Relaxed structures from a DFT study of the 1/2⟨110⟩ edge dislocation in Ag (Fm-3m)

They can include metastable forms and reference structures, such as a clean host or a free molecule. Learned potentials proposed many of the starting structures, and made any amorphous part.

A clean dipole's atoms and cell (Ag372), relaxed in PBEsol:
372
Lattice="44.7295 0 0 0.078 28.0567 2.4825 0 0 4.965" pbc="T T T"
Ag 5.617 1.357 0.729
Ag 8.604 1.411 0.711
Ag 11.61 1.421 0.706
Ag 14.621 1.406 0.71
Ag 17.615 1.351 0.727
Ag 32.569 7.845 0.696
Ag 35.432 7.845 0.697
Ag 26.853 7.93 0.704
Ag 29.707 7.871 0.699
Ag 38.296 7.872 0.7
Ag 41.154 7.935 0.702
Ag 24.019 8.031 0.717
Ag 2.065 8.178 0.745
Ag 29.531 0.908 0.832
Ag 32.505 0.873 0.835
Ag 35.48 0.874 0.836
Ag 38.448 0.912 0.833
Ag 26.561 0.987 0.818
Ag 41.414 0.995 0.817
Ag 23.584 1.107 0.791
Ag 44.387 1.116 0.79
Ag 2.637 1.249 0.758
Ag 20.6 1.242 0.757
Ag 21.229 8.175 0.764
Ag 4.815 8.323 0.846
Ag 18.488 8.317 0.876
Ag 7.539 8.374 0.995
Ag 15.764 8.352 1.026
Ag 10.273 8.338 1.111
Ag 13.025 8.326 1.123
Ag 7.064 3.69 1.448
Ag 10.091 3.703 1.417
Ag 13.129 3.696 1.414
Ag 16.163 3.68 1.442
Ag 1.068 3.476 1.537
Ag 22.173 3.469 1.535
Ag 4.057 3.606 1.495
Ag 19.177 3.601 1.489
Ag 28.361 10.249 1.544
Ag 31.182 10.21 1.525
Ag 34.007 10.198 1.518
Ag 36.834 10.207 1.527
Ag 39.658 10.249 1.544
Ag 28.47 17.332 1.537
Ag 28.105 3.248 1.586
Ag 31.051 3.195 1.593
Ag 33.992 3.179 1.594
Ag 36.932 3.198 1.595
Ag 25.149 3.341 1.568
Ag 39.875 3.254 1.588
Ag 42.828 3.35 1.568
Ag 25.55 10.332 1.571
Ag 42.472 10.337 1.565
Ag 0.537 10.472 1.597
Ag 22.757 10.466 1.608
Ag 39.57 17.327 1.565
Ag 25.689 17.422 1.617
Ag 42.35 17.438 1.641
Ag 3.317 10.625 1.651
Ag 19.978 10.621 1.665
Ag 6.097 10.73 1.729
Ag 17.198 10.718 1.745
Ag 0.401 17.592 1.693
Ag 22.911 17.576 1.677
Ag 3.198 17.723 1.724
Ag 20.119 17.713 1.715
Ag 6.012 17.809 1.745
Ag 17.309 17.8 1.742
Ag 8.877 10.746 1.807
Ag 11.649 10.729 1.842
Ag 14.419 10.732 1.818
Ag 8.837 17.848 1.762
Ag 14.488 17.842 1.762
Ag 11.663 17.855 1.769
Ag 8.57 5.985 2.115
Ag 11.614 5.977 2.084
Ag 14.653 5.973 2.103
Ag 5.491 5.945 2.203
Ag 17.73 5.936 2.183
Ag 32.64 19.728 2.161
Ag 35.392 19.713 2.182
Ag 23.771 5.699 2.328
Ag 44.209 5.708 2.332
Ag 2.452 5.834 2.285
Ag 20.786 5.827 2.274
Ag 32.611 12.569 2.348
Ag 29.899 19.702 2.252
Ag 38.124 19.679 2.303
Ag 29.633 5.535 2.369
Ag 32.541 5.506 2.374
Ag 35.447 5.507 2.375
Ag 38.356 5.538 2.373
Ag 26.713 5.598 2.357
Ag 41.273 5.606 2.36
Ag 27.004 12.646 2.406
Ag 29.807 12.588 2.37
Ag 35.415 12.565 2.351
Ag 38.222 12.583 2.376
Ag 41.026 12.648 2.408
Ag 24.209 12.761 2.442
Ag 43.821 12.77 2.44
Ag 27.176 19.73 2.401
Ag 1.878 12.922 2.476
Ag 21.422 12.914 2.479
Ag 4.667 13.049 2.519
Ag 18.631 13.04 2.524
Ag 40.849 19.739 2.451
Ag 24.437 19.867 2.518
Ag 43.602 19.886 2.547
Ag 25.082 26.802 2.532
Ag 43.045 26.813 2.527
Ag 1.295 26.946 2.496
Ag 22.098 26.937 2.499
Ag 4.267 27.065 2.469
Ag 7.232 27.145 2.454
Ag 16.149 27.141 2.456
Ag 19.12 27.06 2.471
Ag 10.201 27.18 2.452
Ag 13.176 27.179 2.453
Ag 7.463 13.109 2.569
Ag 10.257 13.116 2.608
Ag 13.045 13.11 2.611
Ag 15.836 13.098 2.576
Ag 1.677 20.023 2.58
Ag 21.65 20.013 2.569
Ag 4.518 20.124 2.585
Ag 18.82 20.118 2.583
Ag 7.378 20.184 2.588
Ag 10.241 20.209 2.591
Ag 13.104 20.207 2.592
Ag 15.966 20.18 2.589
Ag 31.062 26.646 2.578
Ag 34.074 26.632 2.581
Ag 37.079 26.644 2.576
Ag 28.067 26.696 2.562
Ag 40.064 26.702 2.557
Ag 4.127 1.308 3.225
Ag 19.107 1.303 3.223
Ag 7.108 1.391 3.2
Ag 10.105 1.42 3.19
Ag 13.117 1.416 3.19
Ag 16.12 1.385 3.199
Ag 34 7.842 3.178
Ag 28.278 7.895 3.183
Ag 31.138 7.854 3.179
Ag 36.864 7.854 3.181
Ag 39.726 7.898 3.184
Ag 25.432 7.975 3.191
Ag 42.578 7.982 3.186
Ag 0.671 8.104 3.203
Ag 22.618 8.099 3.216
Ag 31.229 14.946 3.171
Ag 34.017 14.94 3.156
Ag 36.807 14.937 3.181
Ag 28.435 14.972 3.216
Ag 39.603 14.969 3.23
Ag 28.046 0.942 3.309
Ag 31.017 0.886 3.316
Ag 33.993 0.869 3.318
Ag 36.965 0.888 3.318
Ag 39.93 0.948 3.309
Ag 25.074 1.042 3.289
Ag 42.899 1.052 3.287
Ag 1.147 1.183 3.257
Ag 22.092 1.175 3.257
Ag 3.445 8.255 3.269
Ag 19.854 8.253 3.294
Ag 25.641 15.06 3.267
Ag 42.396 15.07 3.276
Ag 0.453 15.219 3.315
Ag 22.853 15.206 3.308
Ag 20.063 15.349 3.344
Ag 3.244 15.359 3.349
Ag 6.178 8.365 3.401
Ag 17.126 8.351 3.434
Ag 6.045 15.449 3.38
Ag 17.264 15.439 3.38
Ag 8.851 15.484 3.41
Ag 11.656 15.488 3.424
Ag 14.46 15.477 3.412
Ag 2.94 22.407 3.42
Ag 20.433 22.402 3.427
Ag 5.864 22.49 3.402
Ag 8.776 22.537 3.395
Ag 14.589 22.535 3.398
Ag 17.503 22.487 3.406
Ag 11.682 22.55 3.396
Ag 8.903 8.358 3.546
Ag 26.42 22.157 3.544
Ag 41.724 22.165 3.516
Ag 23.396 22.283 3.469
Ag 44.722 22.292 3.455
Ag 11.649 8.326 3.614
Ag 14.398 8.338 3.569
Ag 29.502 22.088 3.64
Ag 38.656 22.081 3.61
Ag 32.555 22.078 3.684
Ag 35.59 22.07 3.675
Ag 8.576 3.702 3.912
Ag 11.61 3.699 3.894
Ag 14.648 3.692 3.907
Ag 17.672 3.651 3.947
Ag 32.633 17.325 3.931
Ag 35.403 17.315 3.941
Ag 23.664 3.402 4.035
Ag 44.31 3.41 4.036
Ag 2.56 3.543 3.999
Ag 20.677 3.538 3.995
Ag 5.558 3.658 3.954
Ag 29.771 10.225 4.016
Ag 32.595 10.201 4.002
Ag 35.42 10.199 4.004
Ag 38.247 10.223 4.017
Ag 26.954 10.284 4.039
Ag 41.067 10.287 4.036
Ag 29.86 17.321 3.979
Ag 38.179 17.307 4.005
Ag 29.579 3.216 4.073
Ag 32.521 3.183 4.076
Ag 35.462 3.184 4.077
Ag 38.403 3.221 4.075
Ag 26.629 3.289 4.061
Ag 41.35 3.297 4.062
Ag 24.151 10.393 4.07
Ag 43.872 10.4 4.061
Ag 1.928 10.549 4.104
Ag 21.367 10.545 4.116
Ag 27.079 17.365 4.061
Ag 40.961 17.372 4.088
Ag 24.3 17.497 4.132
Ag 4.706 10.689 4.17
Ag 18.588 10.681 4.186
Ag 43.739 17.515 4.152
Ag 1.797 17.663 4.193
Ag 21.517 17.65 4.18
Ag 4.603 17.772 4.218
Ag 7.424 17.833 4.236
Ag 15.899 17.826 4.235
Ag 18.716 17.763 4.212
Ag 10.25 17.854 4.25
Ag 13.076 17.851 4.25
Ag 22.018 24.643 4.22
Ag 1.37 24.652 4.214
Ag 4.33 24.763 4.189
Ag 7.276 24.836 4.177
Ag 16.1 24.833 4.18
Ag 19.051 24.758 4.193
Ag 10.217 24.87 4.175
Ag 13.157 24.869 4.177
Ag 7.488 10.747 4.253
Ag 10.264 10.737 4.314
Ag 13.034 10.728 4.32
Ag 15.807 10.732 4.268
Ag 28.011 24.397 4.309
Ag 31.038 24.36 4.348
Ag 37.109 24.351 4.338
Ag 40.125 24.401 4.296
Ag 25.005 24.506 4.26
Ag 43.122 24.519 4.25
Ag 34.075 24.353 4.358
Ag 7.032 5.975 4.636
Ag 10.096 5.982 4.575
Ag 13.13 5.975 4.57
Ag 16.186 5.963 4.618
Ag 34.017 19.726 4.64
Ag 3.962 5.896 4.731
Ag 19.267 5.889 4.715
Ag 31.267 19.717 4.677
Ag 36.761 19.692 4.716
Ag 25.246 5.644 4.827
Ag 28.175 5.562 4.847
Ag 42.738 5.653 4.83
Ag 0.959 5.77 4.794
Ag 22.286 5.761 4.788
Ag 31.209 12.575 4.839
Ag 34.013 12.565 4.829
Ag 36.818 12.57 4.844
Ag 28.537 19.701 4.808
Ag 31.088 5.516 4.854
Ag 33.994 5.503 4.857
Ag 36.901 5.518 4.857
Ag 39.813 5.567 4.85
Ag 28.405 12.61 4.87
Ag 39.624 12.609 4.875
Ag 25.605 12.696 4.906
Ag 42.425 12.703 4.906
Ag 0.485 12.845 4.94
Ag 22.815 12.836 4.942
Ag 39.486 19.692 4.862
Ag 5.75 27.111 4.943
Ag 17.634 27.106 4.944
Ag 8.716 27.168 4.934
Ag 11.688 27.184 4.935
Ag 14.664 27.165 4.936
Ag 3.272 12.992 4.979
Ag 20.027 12.985 4.983
Ag 6.065 13.088 5.026
Ag 17.234 13.077 5.033
Ag 25.811 19.79 4.95
Ag 42.22 19.809 4.99
Ag 23.05 19.944 5.033
Ag 26.574 26.743 5.031
Ag 41.554 26.752 5.025
Ag 23.59 26.869 4.998
Ag 44.535 26.88 4.994
Ag 2.782 27.009 4.964
Ag 20.608 27.002 4.966
Ag 8.861 13.116 5.074
Ag 11.651 13.113 5.097
Ag 14.44 13.106 5.079
Ag 0.269 19.958 5.052
Ag 3.094 20.078 5.067
Ag 20.239 20.071 5.061
Ag 5.947 20.159 5.069
Ag 8.809 20.201 5.072
Ag 11.673 20.211 5.074
Ag 14.536 20.197 5.073
Ag 17.394 20.154 5.069
Ag 32.567 26.636 5.063
Ag 35.579 26.634 5.063
Ag 29.562 26.664 5.054
Ag 38.573 26.666 5.051
Ag 32.623 14.943 5.641
Ag 35.411 14.937 5.647
Ag 43.994 8.039 5.674
Ag 38.205 14.946 5.687
Ag 27.037 15.007 5.725
Ag 29.832 14.954 5.673
Ag 41.001 15.011 5.737
Ag 24.246 15.129 5.771
Ag 43.79 15.142 5.779
Ag 1.847 15.293 5.815
Ag 21.459 15.282 5.809
Ag 4.643 15.411 5.847
Ag 18.664 15.402 5.844
Ag 7.448 15.472 5.879
Ag 10.254 15.488 5.903
Ag 13.058 15.484 5.904
Ag 15.862 15.463 5.88
Ag 21.909 22.346 5.927
Ag 1.47 22.353 5.918
Ag 18.965 22.449 5.897
Ag 4.404 22.453 5.892
Ag 7.321 22.518 5.88
Ag 10.229 22.547 5.878
Ag 13.135 22.546 5.879
Ag 16.044 22.515 5.884
Ag 40.197 22.114 6.043
Ag 24.898 22.217 5.983
Ag 43.231 22.228 5.964
Ag 27.959 22.112 6.076
Ag 37.118 22.069 6.133
Ag 31.034 22.08 6.152
Ag 34.071 22.075 6.168
Ag 31.248 17.322 6.431
Ag 34.018 17.323 6.411
Ag 36.79 17.306 6.45
Ag 23.509 24.575 6.721
Ag 44.613 24.587 6.713
Ag 2.852 24.711 6.683
Ag 20.532 24.705 6.687
Ag 5.804 24.804 6.664
Ag 17.574 24.801 6.667
Ag 8.746 24.858 6.658
Ag 11.687 24.874 6.658
Ag 14.628 24.856 6.66
Ag 26.506 24.444 6.767
Ag 29.522 24.371 6.814
Ag 32.556 24.357 6.839
Ag 35.594 24.35 6.834
Ag 38.62 24.366 6.801
Ag 41.625 24.455 6.755

A clean dipole's atoms and cell (Ag372), relaxed in PBEsol:
372
Lattice="44.7243 0 0 0.0742 28.0606 2.4825 0 0 4.965" pbc="T T T"
Ag 2.824 1.242 0.749
Ag 5.804 1.349 0.719
Ag 17.8 1.336 0.72
Ag 8.791 1.4 0.702
Ag 11.798 1.409 0.698
Ag 14.807 1.392 0.703
Ag 2.241 8.174 0.741
Ag 29.714 0.894 0.824
Ag 32.687 0.861 0.827
Ag 35.662 0.863 0.828
Ag 38.63 0.903 0.824
Ag 26.744 0.971 0.811
Ag 41.595 0.988 0.808
Ag 23.768 1.089 0.784
Ag 44.568 1.11 0.78
Ag 20.785 1.225 0.751
Ag 21.403 8.157 0.752
Ag 4.989 8.317 0.844
Ag 18.661 8.302 0.862
Ag 15.937 8.343 1.011
Ag 7.713 8.362 0.994
Ag 10.447 8.325 1.106
Ag 13.2 8.316 1.113
Ag 7.252 3.68 1.438
Ag 10.28 3.691 1.408
Ag 13.318 3.685 1.407
Ag 16.35 3.667 1.435
Ag 1.255 3.47 1.527
Ag 22.357 3.451 1.528
Ag 4.245 3.6 1.484
Ag 19.363 3.584 1.483
Ag 28.537 10.236 1.535
Ag 31.358 10.198 1.516
Ag 34.183 10.188 1.51
Ag 37.008 10.198 1.519
Ag 39.832 10.241 1.537
Ag 28.287 3.233 1.579
Ag 31.232 3.182 1.585
Ag 34.173 3.168 1.586
Ag 37.113 3.188 1.587
Ag 40.056 3.246 1.579
Ag 25.332 3.325 1.56
Ag 43.009 3.343 1.559
Ag 25.725 10.317 1.561
Ag 42.645 10.332 1.558
Ag 22.932 10.449 1.598
Ag 0.714 10.468 1.591
Ag 3.494 10.621 1.647
Ag 39.742 17.321 1.56
Ag 25.862 17.407 1.607
Ag 42.522 17.435 1.635
Ag 20.153 10.605 1.654
Ag 6.273 10.722 1.725
Ag 17.373 10.705 1.733
Ag 0.578 17.589 1.686
Ag 23.084 17.56 1.667
Ag 3.375 17.719 1.717
Ag 20.294 17.699 1.706
Ag 6.19 17.802 1.738
Ag 17.485 17.788 1.733
Ag 9.053 10.734 1.802
Ag 11.824 10.718 1.834
Ag 14.594 10.722 1.807
Ag 9.014 17.839 1.754
Ag 11.84 17.845 1.761
Ag 14.664 17.831 1.753
Ag 8.76 5.973 2.104
Ag 11.802 5.966 2.076
Ag 14.842 5.961 2.098
Ag 5.682 5.937 2.19
Ag 17.919 5.921 2.18
Ag 30.07 19.694 2.239
Ag 32.811 19.719 2.152
Ag 35.563 19.703 2.177
Ag 26.894 5.583 2.349
Ag 23.954 5.683 2.321
Ag 44.389 5.702 2.322
Ag 2.64 5.829 2.273
Ag 20.972 5.811 2.269
Ag 32.785 12.558 2.34
Ag 35.589 12.556 2.344
Ag 38.294 19.67 2.3
Ag 29.813 5.522 2.361
Ag 32.721 5.495 2.365
Ag 35.626 5.497 2.367
Ag 38.535 5.53 2.364
Ag 41.453 5.598 2.35
Ag 27.179 12.632 2.396
Ag 29.982 12.576 2.361
Ag 38.395 12.575 2.369
Ag 41.199 12.642 2.401
Ag 24.383 12.745 2.432
Ag 43.993 12.766 2.433
Ag 27.347 19.717 2.388
Ag 41.019 19.735 2.448
Ag 7.414 27.139 2.446
Ag 16.331 27.13 2.449
Ag 10.383 27.172 2.444
Ag 13.358 27.169 2.445
Ag 2.055 12.918 2.47
Ag 21.596 12.897 2.469
Ag 4.844 13.043 2.513
Ag 18.807 13.026 2.514
Ag 24.609 19.851 2.507
Ag 43.774 19.883 2.541
Ag 40.243 26.698 2.548
Ag 25.263 26.788 2.526
Ag 43.223 26.811 2.518
Ag 1.478 26.944 2.487
Ag 22.279 26.923 2.492
Ag 19.301 27.046 2.464
Ag 4.449 27.061 2.461
Ag 7.64 13.1 2.563
Ag 10.433 13.105 2.601
Ag 13.22 13.099 2.602
Ag 16.012 13.086 2.566
Ag 1.855 20.019 2.572
Ag 21.825 19.998 2.56
Ag 4.697 20.118 2.577
Ag 18.996 20.105 2.575
Ag 7.556 20.177 2.58
Ag 10.419 20.2 2.583
Ag 13.282 20.197 2.584
Ag 16.143 20.169 2.581
Ag 31.243 26.636 2.57
Ag 34.254 26.624 2.573
Ag 37.258 26.637 2.568
Ag 28.247 26.685 2.555
Ag 34.19 14.93 3.148
Ag 1.334 1.177 3.247
Ag 4.314 1.301 3.216
Ag 19.292 1.286 3.217
Ag 7.295 1.382 3.191
Ag 10.292 1.408 3.181
Ag 13.304 1.404 3.182
Ag 16.306 1.371 3.192
Ag 31.315 7.843 3.171
Ag 34.177 7.831 3.17
Ag 37.041 7.845 3.173
Ag 28.456 7.882 3.175
Ag 39.902 7.891 3.176
Ag 25.609 7.96 3.182
Ag 42.752 7.976 3.179
Ag 0.849 8.1 3.197
Ag 22.793 8.082 3.206
Ag 31.402 14.936 3.161
Ag 36.98 14.928 3.175
Ag 28.609 14.96 3.206
Ag 39.776 14.963 3.224
Ag 28.229 0.927 3.302
Ag 31.2 0.873 3.308
Ag 34.175 0.858 3.31
Ag 37.147 0.878 3.31
Ag 40.112 0.94 3.3
Ag 25.257 1.026 3.282
Ag 43.081 1.046 3.277
Ag 22.277 1.157 3.251
Ag 20.027 8.236 3.281
Ag 3.62 8.251 3.266
Ag 25.815 15.045 3.257
Ag 42.568 15.066 3.27
Ag 0.63 15.216 3.309
Ag 23.027 15.19 3.298
Ag 20.238 15.334 3.334
Ag 3.421 15.354 3.342
Ag 17.299 8.338 3.419
Ag 6.351 8.356 3.4
Ag 6.222 15.441 3.374
Ag 17.439 15.426 3.37
Ag 9.028 15.475 3.403
Ag 11.832 15.477 3.416
Ag 14.636 15.466 3.403
Ag 0.175 22.289 3.446
Ag 3.122 22.403 3.411
Ag 20.613 22.389 3.421
Ag 6.044 22.484 3.393
Ag 8.956 22.529 3.387
Ag 11.861 22.541 3.388
Ag 14.768 22.524 3.391
Ag 17.682 22.475 3.399
Ag 9.077 8.345 3.543
Ag 26.604 22.143 3.539
Ag 41.904 22.161 3.505
Ag 23.577 22.268 3.463
Ag 11.823 8.315 3.606
Ag 14.572 8.329 3.556
Ag 29.685 22.078 3.634
Ag 38.839 22.075 3.598
Ag 32.737 22.069 3.676
Ag 35.772 22.061 3.666
Ag 5.746 3.65 3.943
Ag 17.859 3.636 3.941
Ag 8.764 3.691 3.902
Ag 11.799 3.687 3.886
Ag 14.836 3.68 3.9
Ag 32.805 17.316 3.923
Ag 35.575 17.305 3.935
Ag 23.847 3.385 4.029
Ag 44.492 3.404 4.027
Ag 2.748 3.538 3.989
Ag 20.862 3.52 3.989
Ag 29.946 10.213 4.007
Ag 32.77 10.19 3.994
Ag 35.595 10.19 3.996
Ag 38.421 10.214 4.01
Ag 27.129 10.27 4.03
Ag 41.24 10.28 4.029
Ag 30.033 17.311 3.969
Ag 38.351 17.299 4
Ag 29.76 3.203 4.065
Ag 32.703 3.171 4.068
Ag 35.643 3.174 4.069
Ag 38.584 3.212 4.067
Ag 26.811 3.274 4.054
Ag 41.53 3.29 4.053
Ag 24.326 10.377 4.06
Ag 44.044 10.395 4.055
Ag 2.105 10.546 4.098
Ag 21.541 10.528 4.105
Ag 27.252 17.352 4.05
Ag 41.133 17.368 4.083
Ag 24.474 17.481 4.122
Ag 43.911 17.512 4.146
Ag 4.883 10.683 4.166
Ag 7.664 10.737 4.249
Ag 18.763 10.666 4.174
Ag 21.691 17.635 4.171
Ag 1.974 17.659 4.186
Ag 4.781 17.766 4.21
Ag 7.601 17.825 4.229
Ag 10.427 17.845 4.242
Ag 13.253 17.841 4.242
Ag 16.075 17.814 4.227
Ag 18.891 17.75 4.203
Ag 43.3 24.516 4.241
Ag 1.553 24.649 4.205
Ag 22.199 24.628 4.213
Ag 19.232 24.745 4.186
Ag 4.512 24.758 4.181
Ag 7.457 24.83 4.169
Ag 16.281 24.822 4.172
Ag 10.397 24.862 4.167
Ag 13.338 24.86 4.169
Ag 10.439 10.725 4.308
Ag 13.209 10.718 4.31
Ag 15.982 10.721 4.256
Ag 34.257 24.345 4.349
Ag 37.29 24.344 4.329
Ag 28.193 24.386 4.303
Ag 31.219 24.351 4.34
Ag 40.304 24.397 4.286
Ag 25.186 24.492 4.254
Ag 7.223 5.965 4.624
Ag 10.285 5.97 4.565
Ag 13.318 5.963 4.563
Ag 16.376 5.95 4.615
Ag 34.188 19.717 4.633
Ag 4.151 5.89 4.719
Ag 19.455 5.873 4.712
Ag 31.438 19.709 4.665
Ag 36.931 19.682 4.712
Ag 28.355 5.548 4.839
Ag 31.267 5.504 4.847
Ag 34.173 5.492 4.849
Ag 37.08 5.509 4.849
Ag 25.428 5.628 4.82
Ag 39.992 5.559 4.841
Ag 42.918 5.646 4.821
Ag 22.47 5.744 4.782
Ag 1.146 5.764 4.784
Ag 31.384 12.564 4.83
Ag 34.187 12.555 4.821
Ag 36.992 12.561 4.837
Ag 28.708 19.69 4.794
Ag 28.58 12.598 4.861
Ag 39.798 12.601 4.868
Ag 25.78 12.681 4.897
Ag 42.597 12.698 4.9
Ag 0.662 12.841 4.933
Ag 22.989 12.819 4.932
Ag 39.655 19.686 4.86
Ag 25.982 19.775 4.938
Ag 5.932 27.106 4.934
Ag 17.816 27.094 4.937
Ag 8.898 27.161 4.926
Ag 11.87 27.175 4.927
Ag 14.845 27.155 4.928
Ag 3.448 12.988 4.973
Ag 20.202 12.969 4.973
Ag 6.242 13.08 5.021
Ag 17.409 13.064 5.022
Ag 42.391 19.806 4.986
Ag 23.224 19.929 5.023
Ag 0.446 19.955 5.044
Ag 26.755 26.73 5.024
Ag 29.743 26.654 5.047
Ag 38.752 26.66 5.042
Ag 41.732 26.749 5.016
Ag 23.77 26.855 4.991
Ag 44.713 26.877 4.984
Ag 2.965 27.006 4.955
Ag 20.789 26.988 4.959
Ag 9.037 13.106 5.068
Ag 11.827 13.102 5.089
Ag 14.615 13.096 5.07
Ag 3.273 20.073 5.059
Ag 17.571 20.142 5.061
Ag 20.415 20.057 5.052
Ag 6.125 20.152 5.061
Ag 8.988 20.192 5.064
Ag 11.851 20.201 5.067
Ag 14.713 20.186 5.065
Ag 32.747 26.627 5.055
Ag 35.758 26.627 5.054
Ag 32.796 14.933 5.632
Ag 35.584 14.927 5.64
Ag 32.746 7.834 5.652
Ag 35.609 7.835 5.654
Ag 27.03 7.915 5.66
Ag 29.885 7.858 5.655
Ag 38.472 7.863 5.657
Ag 41.33 7.928 5.659
Ag 24.196 8.015 5.673
Ag 44.168 8.033 5.667
Ag 30.006 14.943 5.664
Ag 38.378 14.938 5.681
Ag 27.211 14.993 5.715
Ag 41.173 15.006 5.73
Ag 24.42 15.113 5.761
Ag 43.962 15.139 5.773
Ag 2.024 15.29 5.808
Ag 21.634 15.266 5.799
Ag 4.82 15.405 5.84
Ag 18.84 15.388 5.835
Ag 7.625 15.464 5.872
Ag 10.43 15.478 5.895
Ag 13.234 15.474 5.895
Ag 16.037 15.451 5.87
Ag 1.652 22.349 5.909
Ag 22.089 22.332 5.921
Ag 4.585 22.448 5.883
Ag 19.144 22.437 5.89
Ag 7.501 22.511 5.872
Ag 10.409 22.539 5.87
Ag 13.314 22.536 5.871
Ag 16.223 22.504 5.876
Ag 40.379 22.109 6.031
Ag 25.081 22.202 5.978
Ag 43.409 22.225 5.954
Ag 28.144 22.101 6.072
Ag 31.216 22.071 6.146
Ag 37.3 22.061 6.123
Ag 34.253 22.066 6.16
Ag 31.42 17.313 6.421
Ag 34.19 17.314 6.404
Ag 36.962 17.297 6.445
Ag 28.643 17.321 6.491
Ag 8.927 24.851 6.65
Ag 41.804 24.452 6.745
Ag 0.067 24.584 6.704
Ag 23.69 24.56 6.714
Ag 3.034 24.708 6.674
Ag 20.713 24.691 6.68
Ag 5.985 24.799 6.655
Ag 14.809 24.845 6.652
Ag 17.755 24.788 6.66
Ag 11.867 24.865 6.65
Ag 32.738 24.348 6.831
Ag 35.775 24.342 6.825
Ag 26.687 24.431 6.761
Ag 29.704 24.361 6.807
Ag 38.8 24.36 6.792
